Relaxed point defects in CaAl2O4 (P21/c)

Each is one defect in a periodic cell, named by the atoms that it adds and removes. Nearby atoms may have rearranged, and its site needn't be the most stable one. Unless it was free, the lattice is the bulk crystal's, which may come from another functional.

Mg in place of one Al atom (Al63Ca32MgO128, charge -1), relaxed in r2SCAN:
224
Lattice="-7.0627 8.6045 -10.2213 -7.0627 -8.6045 -10.2213 -15.8748 0 0.0304" pbc="T T T"
Al -24.583 -0.841 -19.328
Al -16.671 -0.845 -19.308
Al -27.732 -0.946 -19.246
Al -19.851 -0.931 -19.243
O -24.465 0.646 -18.375
O -16.69 0.631 -18.35
O -27.327 -0.624 -17.595
O -12.507 2.243 -17.567
O -19.554 -0.578 -17.543
O -20.508 2.097 -17.438
O -14.319 -0.147 -17.221
O -22.187 -0.136 -17.044
Ca -26.062 -2.254 -16.801
Ca -18.128 -2.227 -16.819
Al -15.884 0.459 -16.776
Ca -14.446 -2.385 -16.675
Al -23.806 0.473 -16.739
Al -20.602 0.505 -16.659
Mg -12.603 0.527 -16.651
Ca -22.401 -2.462 -16.631
O -23.643 2.078 -16.061
O -15.706 2.063 -16.088
O -18.391 2.945 -15.954
O -26.319 2.987 -15.891
O -24.158 -3.757 -15.696
O -16.23 -3.743 -15.725
O -24.608 -0.677 -15.689
O -16.676 -0.676 -15.687
O -12.886 3.786 -14.955
O -20.382 0.666 -14.927
O -20.837 3.741 -14.916
O -12.576 0.815 -14.755
O -18.684 -2.957 -14.703
O -10.726 -2.96 -14.687
O -21.37 -2.084 -14.567
O -13.396 -2.057 -14.592
Al -24.997 -3.47 -14.169
Al -17.083 -3.477 -14.204
Al -24.997 5.148 -14.18
Al -17.057 5.13 -14.205
Al -20.28 -3.374 -14.133
Al -12.333 -3.363 -14.142
Ca -14.512 2.337 -14.102
Al -20.273 5.231 -14.132
Al -12.331 5.251 -14.14
Al -24.404 -0.512 -13.958
Al -16.491 -0.532 -13.953
Ca -22.62 2.464 -13.996
Al -21.206 -0.48 -13.89
Al -13.278 -0.477 -13.846
Ca -18.934 2.234 -13.816
Ca -11.016 2.247 -13.807
O -22.819 0.133 -13.566
O -14.915 0.056 -13.469
O -17.002 -4.962 -13.252
O -24.926 -4.957 -13.218
O -24.495 -2.104 -13.177
O -16.603 -2.129 -13.184
O -24.919 3.664 -13.231
O -17.014 3.656 -13.244
O -17.563 0.543 -13.082
O -9.593 0.561 -13.106
O -19.972 -3.736 -12.439
O -12.039 -3.737 -12.442
O -19.977 4.857 -12.436
O -12.037 4.869 -12.442
O -20.93 -6.407 -12.326
O -13.005 -6.403 -12.334
O -20.512 -0.65 -12.267
O -20.936 2.197 -12.319
O -12.997 2.208 -12.28
O -12.578 -0.676 -12.224
O -14.691 -4.164 -11.959
O -22.615 -4.182 -11.939
O -22.617 4.438 -11.923
O -14.683 4.452 -11.922
Ca -18.544 6.523 -11.751
Ca -18.572 -2.077 -11.697
Ca -10.624 -2.081 -11.709
Ca -10.62 6.536 -11.726
Al -16.304 -4.78 -11.632
Al -13.106 -4.807 -11.564
Al -8.348 -4.795 -11.624
Al -16.289 3.813 -11.638
Al -8.355 3.823 -11.639
Al -21.023 -4.813 -11.547
Ca -22.821 -1.851 -11.496
Ca -14.897 -1.821 -11.526
Al -21.032 3.79 -11.539
Al -13.1 3.807 -11.542
Ca -22.815 6.783 -11.49
Ca -14.885 6.767 -11.522
Al -17.232 0.927 -11.392
Al -9.288 0.923 -11.409
Al -20.433 0.837 -11.318
Al -12.493 0.834 -11.312
O -16.126 -6.386 -10.966
O -8.196 2.212 -10.974
O -18.815 -7.231 -10.86
O -10.895 -7.236 -10.853
O -8.194 -6.395 -10.941
O -16.144 2.213 -10.946
O -10.881 1.339 -10.831
O -18.83 1.351 -10.821
O -17.129 -3.643 -10.585
O -9.171 -3.637 -10.599
O -16.675 -0.562 -10.599
O -8.728 -0.566 -10.62
O -17.119 4.96 -10.599
O -9.194 4.961 -10.609
O -8.752 8.04 -10.606
O -16.641 8.054 -10.616
O -21.262 -8.07 -9.825
O -13.339 -8.042 -9.808
O -12.894 -4.961 -9.834
O -20.783 -4.936 -9.825
O -21.276 0.555 -9.794
O -13.324 0.566 -9.778
O -20.82 3.617 -9.808
O -12.875 3.648 -9.81
O -19.094 7.258 -9.689
O -19.116 -1.355 -9.565
O -11.174 -1.367 -9.571
O -11.204 7.235 -9.605
O -13.876 -2.213 -9.451
O -21.775 6.372 -9.464
O -21.802 -2.222 -9.443
O -13.89 6.392 -9.447
Al -17.512 -0.842 -9.074
Al -9.567 -0.844 -9.092
Al -20.715 -0.934 -9.001
Al -12.772 -0.937 -9.012
Ca -15.137 -6.782 -8.892
Al -16.921 -3.801 -8.853
Al -8.956 -3.797 -8.866
Ca -15.116 1.842 -8.892
Ca -7.178 1.839 -8.909
Al -16.914 4.813 -8.867
Al -8.979 4.802 -8.877
Ca -7.131 -6.818 -8.841
Al -21.623 -3.832 -8.757
Al -13.715 -3.823 -8.79
Al -21.639 4.775 -8.775
Al -13.713 4.786 -8.781
Ca -19.4 -6.56 -8.696
Ca -11.453 -6.522 -8.717
Ca -19.382 2.063 -8.688
Ca -11.442 2.067 -8.705
O -15.329 -4.436 -8.466
O -7.371 -4.422 -8.465
O -15.328 4.175 -8.456
O -7.385 4.171 -8.502
O -17.01 -2.205 -8.078
O -9.061 -2.201 -8.093
O -17.433 0.642 -8.124
O -9.491 0.643 -8.146
O -17.025 6.406 -8.094
O -9.112 6.387 -8.102
O -17.975 -4.874 -7.964
O -10.031 -4.863 -7.989
O -17.966 3.733 -7.973
O -10.024 3.717 -7.991
O -12.469 -0.576 -7.314
O -20.395 -0.54 -7.312
O -13.011 -3.664 -7.17
O -5.05 -3.577 -7.17
O -13.433 2.102 -7.215
O -5.504 2.105 -7.228
O -13.011 4.949 -7.162
O -5.073 4.935 -7.183
O -15.118 -0.132 -6.831
O -7.177 -0.136 -6.846
Ca -18.998 -2.213 -6.571
Ca -11.05 -2.247 -6.602
Al -16.732 0.478 -6.505
Al -8.791 0.475 -6.526
Al -5.595 0.513 -6.453
Ca -15.319 -2.469 -6.414
Ca -7.365 -2.486 -6.427
Al -13.529 0.507 -6.444
Al -17.667 -5.23 -6.267
Al -9.725 -5.245 -6.294
Al -4.969 -5.101 -6.259
Al -17.664 3.369 -6.274
Al -9.723 3.371 -6.291
Al -12.935 -5.149 -6.219
Al -12.928 3.462 -6.217
Al -4.997 3.461 -6.226
O -8.634 2.082 -5.852
O -16.572 2.083 -5.836
O -19.263 2.944 -5.71
O -11.323 2.945 -5.727
O -17.093 -3.739 -5.485
O -9.172 -3.747 -5.517
O -17.555 -0.661 -5.462
O -9.62 -0.668 -5.493
O -13.316 0.671 -4.715
O -5.374 0.677 -4.723
O -13.774 3.739 -4.694
O -5.826 3.744 -4.695
O -11.606 -2.95 -4.459
O -3.663 -2.911 -4.455
O -14.296 -2.085 -4.36
O -6.359 -2.068 -4.361
Al -9.395 -0.512 -3.764
Ca -15.551 2.469 -3.769
Ca -7.62 2.477 -3.79
Al -17.339 -0.506 -3.73
Al -14.139 -0.48 -3.684
Al -6.202 -0.467 -3.687
Ca -11.879 2.223 -3.591
Ca -3.937 2.238 -3.598
O -15.75 0.135 -3.355
O -7.816 0.146 -3.375
O -17.424 -2.1 -2.955
O -9.484 -2.107 -2.996
O -10.46 0.556 -2.881
O -2.52 0.569 -2.874
O -13.427 -0.648 -2.078
O -5.506 -0.639 -2.068
Al -10.155 0.929 -1.183
Al -2.228 0.933 -1.17
Al -13.352 0.829 -1.114
Al -5.436 0.842 -1.113
